Relaxed structures: amorphous Hf78Sc22 oxide

A learned potential made each cell by melting and quenching, and DFT then relaxed it at 0 K.

A cell of the glass, with its volume free (Hf27O66Sc8), relaxed in r2SCAN+rVV10:
101
Lattice="10.7239 0 0 0 10.7239 0 0 0 10.7239" pbc="T T T"
O 10.686 8.557 0.24
O 2.597 0.125 0.326
Hf 6.523 0.173 0.325
O 6.981 6.782 0.849
Hf 3.276 8.825 0.765
O 7.979 1.543 0.903
O 9.817 3.578 1.087
Hf 3.114 5.582 1.061
O 0.046 0.387 1.173
O 1.766 2.642 1.153
O 4.952 4.63 1.268
Sc 8.706 5.482 1.302
O 5.152 9.434 1.473
O 7.726 9.95 1.776
Sc 9.872 9.402 1.884
O 5.718 1.162 1.955
O 2.67 7.326 2.006
Hf 1.818 0.925 2.196
O 10.469 5.708 2.39
O 8.888 7.756 2.438
Hf 6.913 8.132 2.375
Hf 0.504 3.842 2.482
O 2.704 9.744 2.599
O 2.357 4.713 2.741
Hf 7.476 1.396 2.961
Hf 5.813 4.973 3.022
O 5.379 6.944 3.093
O 7.109 3.35 3.157
O 7.817 5.658 3.231
Hf 4.592 10.692 3.228
O 0.473 1.927 3.263
O 3.311 1.386 3.438
O 0.469 8.561 3.402
O 9.038 0.248 3.948
Hf 10.058 6.938 3.941
Hf 2.391 8.149 4
O 6.337 0.266 4.201
O 4.602 4.006 4.176
O 9.967 3.806 4.264
O 6.96 8.474 4.411
O 4.202 9.145 4.587
Hf 8.07 4.315 4.822
Hf 2.922 4.703 4.846
O 3.525 6.645 4.774
Hf 10.109 1.791 4.917
O 1.034 6.05 4.867
O 8.07 2.229 5.185
Hf 5.302 7.529 5.239
O 6.325 5.667 5.409
O 9.198 5.901 5.523
O 9.537 8.518 5.482
Hf 7.681 10.097 5.481
O 1.629 3.344 5.603
O 0.84 0.698 5.777
O 1.88 8.714 5.963
Sc 0.168 4.757 6.335
Hf 0.177 9.657 6.539
O 6.481 0.746 6.675
O 10.098 2.718 6.79
O 3.88 4.734 6.79
O 9.088 0.222 6.853
O 7.795 4.108 6.92
Sc 8.776 7.254 6.98
O 7.381 8.78 7.026
O 4.647 7.514 7.177
Hf 5.881 4.949 7.276
Hf 1.375 2.003 7.372
Hf 8.02 2.079 7.39
Hf 2.979 8.632 7.782
O 10.109 5.888 7.919
O 3.269 1.873 8.037
O 1.381 4.007 7.996
O 1.953 6.825 7.999
O 1.461 10.305 7.99
Hf 5.13 0.987 8.156
O 5.97 3.067 8.201
O 10.034 8.527 8.162
O 7.286 6.296 8.285
Hf 2.862 5.133 8.545
O 4.34 9.953 8.468
Sc 8.224 9.783 8.641
Sc 8.699 4.836 9.01
O 7.065 0.733 9.079
O 8.912 2.81 9.082
O 5.059 5.38 9.101
O 0.85 1.717 9.415
Hf 0.362 7.098 9.536
O 9.523 0.055 9.714
O 2.163 8.571 9.75
Hf 6.13 7.13 9.856
O 6.827 9.011 9.963
Sc 0.77 10.217 9.953
O 4.97 1.611 10.221
Sc 2.748 2.007 10.181
Hf 5.552 3.642 10.245
O 3.431 3.914 10.161
O 9.532 6.11 10.346
O 1.718 5.789 10.383
O 7.333 4.447 10.542
Hf 9.758 1.876 10.645
O 4.284 7.195 10.706

A cell of the glass, with its volume free (Hf27O66Sc8), relaxed in r2SCAN+rVV10:
101
Lattice="10.7458 0 0 0 10.7458 0 0 0 10.7458" pbc="T T T"
O 4.449 6.889 0.187
O 3.863 9.418 0.256
O 1.781 2.033 0.612
Hf 6.267 6.173 0.702
O 1.489 7.91 0.679
O 8.326 6.777 0.787
Sc 10.421 6.155 0.899
O 1.225 4.695 1.113
Hf 10.686 9.51 1.151
O 6.863 3.736 1.307
O 4.08 1.017 1.357
O 4.043 3.937 1.422
O 9.417 4.403 1.472
Hf 0.103 2.907 1.596
Hf 3.281 7.905 1.576
Sc 5.618 10.053 1.573
O 6.333 8.105 1.963
Hf 5.501 2.452 2.186
O 6.561 0.83 2.295
O 0.642 0.21 2.414
O 9.098 9.575 2.551
O 9.336 2.086 2.656
O 7 5.797 2.735
O 10.203 7.151 2.657
Hf 8.152 7.72 2.74
Hf 2.556 1.118 2.824
O 3.896 6.332 2.76
O 4.07 9.365 2.806
Sc 8.167 3.831 3.036
Sc 2.943 4.385 3.204
O 1.392 2.733 3.258
O 1.884 8.194 3.289
O 3.982 2.389 3.652
O 6.415 3.285 3.846
Hf 9.671 0.425 3.9
Hf 5.491 6.136 4.03
O 1.29 5.136 4.125
O 9.376 4.808 4.281
Hf 0.747 6.968 4.362
O 2.599 0.078 4.458
Hf 3.323 8.848 4.636
O 4.234 4.71 4.673
O 7.724 7.506 4.699
O 5.054 7.853 4.984
O 9.505 2.106 5.165
O 0.228 10.304 5.246
Sc 0.283 3.604 5.252
O 8.45 10.462 5.422
O 6.134 1.132 5.513
Hf 5.205 3.015 5.508
O 6.536 5.534 5.714
O 2.342 7.299 5.718
Hf 8.646 5.865 5.771
O 10.076 7.384 5.767
O 1.35 2.198 6.217
Hf 1.778 0.244 6.413
Hf 8.004 1.538 6.445
Sc 6.379 7.622 6.499
O 3.453 9.76 6.459
O 3.868 1.716 6.566
Sc 9.704 9.32 6.605
O 6.924 3.255 6.79
O 9.83 4.499 6.811
O 1.747 4.658 6.776
Hf 5.127 0.124 7.019
O 4.37 4.167 7.19
Hf 3.019 6.275 7.433
O 7.872 6.45 7.599
O 5.844 9.057 7.597
Hf 2.72 2.99 7.695
O 5.012 6.63 7.721
O 0.662 9.675 7.734
Sc 6.176 4.903 7.81
O 6.905 0.604 7.864
O 9.469 1.052 7.994
O 0.816 6.812 8.183
Hf 0.3 4.898 8.308
O 2.022 0.994 8.403
O 8.628 9.003 8.361
O 3.066 7.972 8.698
O 4.411 10.636 8.895
O 1.018 3.154 8.994
O 2.619 5.106 9.12
Hf 1.219 8.449 9.242
Hf 0.156 1.177 9.374
Hf 8.5 7.246 9.395
Hf 4.949 8.556 9.406
Hf 7.865 0.088 9.522
O 3.713 2.537 9.547
O 9.599 5.344 9.693
O 6.808 4.949 9.769
O 6.615 7.486 9.876
O 7.472 1.96 10.041
Hf 3.186 0.604 10.235
O 10.177 8.01 10.356
O 1.329 10.311 10.383
O 6.419 9.915 10.458
O 9.98 2.536 10.558
Hf 8.211 3.656 10.56
O 9.632 10.667 10.619
Hf 2.723 3.866 10.689

A cell of the glass, with its volume free (Hf28O68Sc8), relaxed in r2SCAN+rVV10:
104
Lattice="10.7891 0 0 0 10.7891 0 0 0 10.7891" pbc="T T T"
O 6.251 1.99 0.156
Hf 4.141 2.487 0.449
O 0.023 0.581 0.52
O 4.71 8.9 0.506
Hf 0.954 2.338 0.656
O 7.741 7.592 0.721
O 1.975 8.937 0.786
Sc 6.481 5.643 0.915
O 7.049 10.493 0.886
O 0.101 6.375 0.975
O 4.872 4.484 1.35
O 2.536 3.739 1.356
O 2.776 6.468 1.411
O 8.463 2.507 1.514
O 8.203 5.347 1.95
Sc 0.849 10.209 2.032
Hf 9.358 7.092 2.113
Hf 3.61 8.249 2.106
Hf 6.608 8.962 2.06
O 1.98 1.187 2.182
Hf 6.869 1.456 2.163
Sc 1.188 5.167 2.158
O 0.1 3.322 2.34
O 5.583 7.116 2.274
O 4.812 1.943 2.403
O 10.443 8.718 2.813
O 4.979 9.796 2.927
Hf 8.922 3.908 3.114
Sc 3.692 3.831 3.27
O 8.002 8.139 3.316
O 2.47 9.631 3.347
O 7.491 10.669 3.264
O 10.48 0.509 3.445
O 10.314 5.757 3.41
Hf 3.882 0.579 3.722
O 7.362 2.713 3.688
Hf 0.867 2.124 3.903
O 1.943 4.763 3.949
O 3.755 7.405 4.024
Hf 9.131 9.847 3.953
Sc 5.527 6.473 4.205
O 2.861 2.273 4.286
O 5.092 4.534 4.485
O 7.748 4.981 4.647
O 10.208 3.471 4.757
O 5.37 1.513 5.001
Hf 2.731 8.738 5.23
Hf 0.452 5.466 5.309
Hf 6.436 3.267 5.453
O 3.745 10.456 5.556
O 9.712 7.017 5.696
O 0.665 1.594 5.782
O 1.5 7.165 5.752
O 6.444 7.241 5.783
O 9.115 9.836 5.872
O 8.096 1.814 6.245
O 1.214 9.695 6.188
Hf 8.07 6.046 6.295
O 6.411 9.989 6.528
Hf 9.917 2.619 6.703
O 1.906 4.839 6.773
O 3.848 7.931 6.806
Sc 10.528 8.496 6.761
Hf 4.87 0.872 6.874
O 9.952 4.814 6.864
O 7.131 4.393 7.031
O 4.96 3.096 7.11
Sc 1.325 0.541 7.348
Hf 8.102 0.11 7.428
Hf 5.776 8.39 7.442
O 3.081 1.47 7.571
Hf 2.479 6.624 7.6
O 10.113 0.739 7.799
O 0.844 2.944 8.028
Hf 2.887 3.408 8.096
O 4.03 5.442 8.096
O 7.143 6.749 8.135
O 6.356 1.101 8.245
O 0.72 7.45 8.233
O 9.21 9.111 8.263
O 4.537 9.916 8.435
O 9.028 3.199 8.495
Hf 5.912 4.782 8.578
Hf 10.576 4.539 8.904
O 6.818 9.113 9.113
O 1.427 10.117 9.107
O 9.642 6.247 9.448
O 8.319 0.658 9.605
O 1.715 5.26 9.55
O 2.919 7.512 9.578
Hf 8.362 7.783 9.574
Sc 10.2 10.473 9.649
O 4.372 3.734 9.671
Hf 3.215 9.602 9.948
Hf 6.064 0.048 9.951
O 2.361 2.374 10.046
O 7.152 4.342 10.116
O 5.402 6.249 10.111
Hf 8.267 2.644 10.257
Hf 0.849 7.463 10.272
O 4.144 0.545 10.614
O 10.272 3.442 10.588
Hf 3.594 5.576 10.577
O 10.046 8.664 10.644

A cell of the glass, with its volume free (Hf28O68Sc8), relaxed in r2SCAN+rVV10:
104
Lattice="10.8653 0 0 0 10.8653 0 0 0 10.8653" pbc="T T T"
O 4.358 1.441 0.222
O 7.131 1.364 0.313
O 9.855 6.946 0.277
O 1.536 7.969 0.287
O 10.255 0.836 0.379
Hf 10.836 2.866 0.392
O 8.721 3.367 0.381
O 7.37 8.14 0.479
Hf 0.981 5.99 0.726
Hf 5.312 7.797 0.806
O 5.453 9.818 0.781
Hf 3.722 3.254 0.903
O 5.625 3.761 1.115
Sc 8.689 5.403 1.123
O 2.775 10.383 1.057
O 2.644 4.932 1.487
O 10.516 4.596 1.743
O 6.084 6.233 1.717
Hf 9.071 8.521 1.699
O 10.84 9.378 1.658
O 3.645 7.672 1.828
O 8.052 10.324 1.763
Sc 4.425 0.331 1.937
Hf 7.224 2.699 1.87
Hf 1.876 8.902 2.177
Hf 10.261 0.391 2.345
O 0.44 2.194 2.344
O 1.224 6.876 2.579
O 3.353 2.081 2.66
O 8.699 6.857 2.675
O 8.838 1.826 2.921
O 7.932 4.39 2.855
O 6.094 1.603 3.078
Hf 3.074 6.15 3.187
O 1.177 10.764 3.409
Sc 9.896 3.54 3.54
Hf 6.921 6.421 3.535
O 9.325 9.849 3.687
O 5.033 10.343 3.667
Sc 7.229 10.599 3.662
O 6.78 8.467 3.907
Hf 1.741 1.804 4.017
O 4.087 4.41 4.026
O 2.812 8.282 4.05
O 4.866 6.746 4.089
Sc 4.748 2.573 4.333
O 1.098 3.76 4.286
Hf 4.829 8.714 4.767
O 10.854 1.463 5.217
O 2.434 6.048 5.212
O 10.196 6.31 5.176
O 3.278 1.613 5.34
O 7.96 0.483 5.445
O 6.749 5.625 5.357
Hf 10.016 10.444 5.464
O 9.64 3.865 5.599
Hf 0.707 5.026 5.799
Hf 4.619 5.347 5.859
O 0.438 8.963 5.901
O 5.494 3.411 6.012
O 3.282 9.686 5.97
Hf 2.208 7.979 6.07
O 4.444 7.323 6.499
O 8.665 9.138 6.452
O 5.706 9.539 6.543
Hf 9.878 7.548 6.669
Sc 3.976 0.366 6.923
Sc 7.637 4.834 6.907
Hf 10.114 2.438 7.018
Hf 7.277 10.591 7.169
O 3.333 4.429 7.278
O 0.871 6.7 7.26
O 10.038 0.375 7.387
O 5.782 1.193 7.373
O 0.74 3.719 7.409
O 8.298 3.04 7.655
O 8.55 6.461 7.756
Hf 4.904 3.058 7.935
O 5.824 5.136 7.851
O 2.807 8.268 8.063
Hf 4.873 8.405 8.206
O 3.255 1.774 8.315
O 10.228 8.374 8.627
O 6.908 8.92 8.852
O 4.214 10.203 8.898
O 8.011 0.405 9.006
Hf 2.068 4.169 8.976
O 10.177 2.103 9.204
Hf 1.289 7.928 9.196
O 6.299 3.202 9.374
O 1.291 10.223 9.417
Hf 10.242 10.763 9.385
Hf 8.054 2.375 9.595
Hf 8.462 7.534 9.576
O 2.007 6.067 9.662
O 3.94 4.062 9.831
O 4.99 7.122 9.829
Hf 2.948 0.506 10.002
Sc 5.796 5.103 9.978
O 0.356 4.475 10.166
O 7.681 5.736 10.197
O 9.104 9.451 10.469
O 1.942 2.464 10.579
Hf 7.2 10.259 10.724

A cell of the glass, with its volume free (Hf28O68Sc8), relaxed in r2SCAN+rVV10:
104
Lattice="10.9205 0 0 0 10.9205 0 0 0 10.9205" pbc="T T T"
Sc 1.445 8.875 0.13
O 6.194 10.5 0.103
O 8.399 1.867 0.156
O 2.494 2.359 0.546
O 9.576 10.442 0.549
Hf 4.335 3.089 0.65
Hf 4.285 6.335 0.708
O 2.479 7.269 0.682
O 10.9 2.528 0.806
Hf 7.503 3.921 0.774
Hf 9.78 6.264 0.966
O 5.146 8.095 0.973
O 5.562 4.745 1.063
O 6.133 2.129 1.191
O 0.645 5.08 1.397
O 7.918 5.686 1.638
O 0.267 7.721 1.619
Hf 6.874 8.889 1.636
Hf 1.504 1.007 1.883
O 8.717 7.887 1.903
Hf 8.578 1.15 2.023
O 3.453 0.628 2.095
O 1.046 9.982 2.212
O 8.646 3.217 2.435
O 3.478 5.731 2.473
Hf 10.679 3.658 2.605
O 8.296 10.168 2.725
O 4.306 2.995 2.836
Hf 1.752 6.86 2.768
Hf 10.186 9.084 2.834
Hf 5.255 1.01 2.881
O 10.387 1.342 2.882
O 5.62 9.951 2.918
O 1.553 2.866 3.048
O 10.008 5.689 3.152
O 6.39 7.544 3.227
O 3.078 8.316 3.39
O 7.153 1.379 3.54
Sc 4.917 4.882 3.597
Hf 8.045 6.431 3.599
O 6.82 4.596 3.792
O 0.571 8.052 4.114
O 1.821 0.692 4.237
Hf 4.874 8.498 4.343
Hf 3.016 2.431 4.449
O 1.606 5.636 4.532
O 8.892 8.214 4.548
Sc 1.867 9.61 4.501
O 10.206 3.449 4.642
O 10.454 10.329 4.59
Sc 7.858 10.45 4.714
Hf 8.104 3.402 4.818
O 4.581 1.152 4.884
Hf 0.015 1.422 4.958
O 4.603 6.561 4.96
O 8.774 1.429 5.248
O 4.001 4.03 5.23
O 8.555 5.398 5.289
Sc 10.543 5.528 5.315
O 6.141 9.767 5.475
O 3.61 9.462 5.724
O 1.557 2.76 5.82
Hf 3.037 5.656 5.901
Hf 10.165 8.901 6.136
O 1.16 9.527 6.524
O 8.635 10.233 6.54
O 10.887 7.026 6.553
Hf 5.024 0.015 6.722
O 7.803 3.195 6.827
O 10.697 1.376 6.957
Hf 8.592 1.199 7.316
O 10.324 4.673 7.301
O 3.107 7.163 7.258
Hf 0.686 3.187 7.582
O 2.372 4.676 7.59
O 3.217 0.347 7.745
Hf 2.734 9.158 7.713
O 6.511 0.901 7.828
O 4.96 9.328 8.009
O 9.773 8.647 8.153
O 8.451 6.167 8.422
Hf 10.348 6.662 8.462
Hf 8.343 4.23 8.56
O 9.6 2.618 8.753
Hf 2.615 6.195 9.023
O 8.917 0.168 9.081
O 1.525 7.983 9.059
O 1.206 2.325 9.292
O 0.769 5.403 9.511
Sc 2.805 0.906 9.695
O 6.87 3.516 9.736
O 4.409 7.017 9.66
Hf 8.94 9.212 9.903
Sc 6.527 1.33 10.016
O 4.571 1.842 9.991
Hf 5.178 8.948 9.953
O 3.242 9.735 9.987
Hf 10.279 1.286 10.208
O 10.073 7.585 10.367
O 7.241 8.379 10.402
O 3.264 4.725 10.549
O 9.143 4.686 10.616
O 1.091 0.15 10.721
Sc 1.313 3.896 10.785

A cell of the glass, with its volume free (Hf28O68Sc8), relaxed in r2SCAN+rVV10:
104
Lattice="10.8848 0 0 0 10.8848 0 0 0 10.8848" pbc="T T T"
O 9.211 8.543 0.135
Hf 4.8 8.591 0.098
O 6.408 9.721 0.148
O 5.006 1.303 0.326
O 7.41 2.945 0.267
O 3.678 4.436 0.308
Hf 2.125 6.436 0.391
O 2.35 8.485 0.447
Hf 0.553 1.157 0.633
O 9.805 2.329 0.644
O 0.265 7.112 0.578
Sc 3.424 2.46 0.676
O 4.143 6.786 0.734
O 5.996 5.09 1.043
O 8.466 6.277 1.004
O 8.036 0.244 1.299
O 0.35 10.058 1.685
O 2.484 1.006 1.779
O 4.371 9.533 1.892
Sc 6.027 10.851 1.886
Hf 8.243 2.111 2.022
Hf 9.686 7.553 1.989
O 2.245 5.527 2.129
Hf 4.354 5.113 2.197
Sc 2.356 9.792 2.159
Hf 7.327 5.499 2.503
O 0.294 1.828 2.629
O 6.318 1.824 2.691
O 3.743 3.166 2.775
O 6.13 7.251 2.762
O 8.67 3.918 2.984
O 9.074 9.125 3.133
O 0.084 6.699 3.3
O 2.391 8.18 3.453
O 8.495 6.733 3.629
Sc 4.526 8.207 3.647
Sc 10.373 10.738 3.646
Hf 2.057 1.889 3.673
O 5.886 4.579 3.667
O 9.034 1.391 3.79
O 6.099 9.933 3.814
O 1.694 10.692 3.943
Hf 1.794 5.819 4.078
O 3.846 6.118 4.064
Sc 7.35 8.415 4.109
Hf 5.376 2.71 4.229
O 1.198 3.873 4.152
Hf 10.092 3.167 4.36
O 3.79 1.61 4.966
O 0.489 1.602 5.097
Hf 9.931 7.159 5.094
O 3.877 9.418 5.079
O 10.644 9.238 5.243
Hf 1.89 9.094 5.272
O 6.556 1.553 5.427
O 9.744 5.113 5.392
O 1.11 7.113 5.502
O 5.854 7.364 5.491
Sc 5.242 10.677 5.681
O 8.326 8.236 5.949
Hf 4.624 5.72 6.04
O 4.915 3.741 6.074
O 9.433 2.749 6.253
O 2.718 5.514 6.401
Hf 0.095 1.439 7.047
O 6.359 9.838 7.002
O 9.222 0.263 7.144
Hf 7.707 1.607 7.091
O 2.572 8.351 7.083
Hf 3.91 2.22 7.154
O 10.243 7.043 7.199
O 0.913 10.486 7.186
O 3.655 0.244 7.271
O 1.883 2.515 7.27
Hf 6.682 7.908 7.306
Sc 9.891 9.234 7.276
Hf 9.342 4.928 7.394
Hf 1.4 6.694 7.572
O 0.451 4.839 7.844
O 5.767 1.695 7.861
O 7.861 6.27 7.91
O 5.069 6.438 7.869
O 8.064 3.386 8.066
Hf 2.577 9.914 8.421
O 8.286 8.76 8.722
O 0.772 8.372 8.84
O 10.699 2.486 8.852
Hf 1.664 3.599 8.969
O 3.645 2.821 9.098
O 4.143 9.011 9.244
O 7.777 1.165 9.299
O 5.972 4.158 9.309
O 2.376 5.731 9.337
O 9.349 5.098 9.636
Hf 5.994 2.26 9.784
Hf 8.99 3.136 9.894
Hf 4.958 5.597 9.89
Hf 8.311 6.907 9.899
O 6.317 7.178 10.096
O 1.761 10.743 10.139
Hf 8.219 10.295 10.303
O 10.168 10.825 10.264
Hf 0.421 9.112 10.644
O 1.538 2.789 10.817
